Relaxed point defects in Pd3Cu (I4/mmm)

Each is one defect in a periodic cell, named by the atoms that it adds and removes. Nearby atoms may have rearranged, and its site needn't be the most stable one. Unless it was free, the lattice is the bulk crystal's, which may come from another functional.

One Pd vacancy (Cu16Pd47, net moment 7.4 μB), relaxed in r2SCAN:
63
Lattice="7.6494 7.6494 0 0 -7.6494 7.746 15.2988 -15.2988 15.492" pbc="T T T"
Cu 1.91 1.91 0
Pd 3.825 3.825 0
Cu 5.739 5.739 0
Pd 1.876 0 1.872
Pd 7.649 5.774 1.872
Cu 0 -3.825 3.873
Cu 3.825 -3.825 3.873
Pd 5.751 -1.898 3.889
Cu 3.825 0 3.873
Cu 7.649 0 3.903
Pd 5.751 1.898 3.889
Pd 9.548 1.898 3.889
Pd 1.907 -3.828 5.805
Pd 5.743 -3.822 5.805
Pd 3.828 -1.907 5.805
Pd 11.471 1.907 5.805
Pd 7.649 -1.876 5.874
Pd 9.525 0 5.874
Pd 3.825 -7.649 7.746
Pd 7.649 -7.649 7.746
Cu 5.735 -5.735 7.746
Cu 9.564 -5.735 7.746
Pd 7.649 -3.825 7.746
Pd 11.474 -3.825 7.746
Cu 9.56 -1.91 7.746
Cu 13.384 -1.914 7.746
Pd 3.822 -9.556 9.687
Pd 7.649 -9.56 9.686
Pd 5.739 -7.649 9.686
Pd 9.56 -7.649 9.686
Pd 7.649 -5.739 9.686
Pd 11.477 -5.743 9.687
Pd 9.556 -3.822 9.687
Pd 13.392 -3.828 9.687
Cu 7.649 -11.474 11.619
Cu 11.474 -11.474 11.619
Pd 9.548 -9.548 11.635
Cu 11.474 -7.649 11.619
Pd 13.4 -5.751 11.603
Pd 9.556 -11.471 13.551
Pd 13.392 -11.477 13.551
Pd 11.471 -9.556 13.551
Pd 15.299 -9.56 13.552
Pd 13.388 -7.649 13.552
Pd 17.209 -7.649 13.552
Pd 15.299 -5.739 13.552
Pd 19.126 -5.743 13.551
Pd 11.474 -15.299 15.492
Cu 13.389 -13.389 15.492
Pd 15.299 -11.474 15.492
Cu 17.213 -9.564 15.492
Pd 11.477 -17.206 17.433
Pd 13.423 -15.299 17.364
Pd 15.299 -13.423 17.364
Pd 19.121 -13.392 17.433
Pd 17.206 -11.477 17.433
Pd 21.041 -11.471 17.433
Pd 13.4 -17.197 19.349
Pd 17.197 -17.197 19.349
Cu 15.299 -15.299 19.335
Pd 17.197 -13.4 19.349
Pd 15.299 -21.073 21.366
Pd 21.073 -15.299 21.366
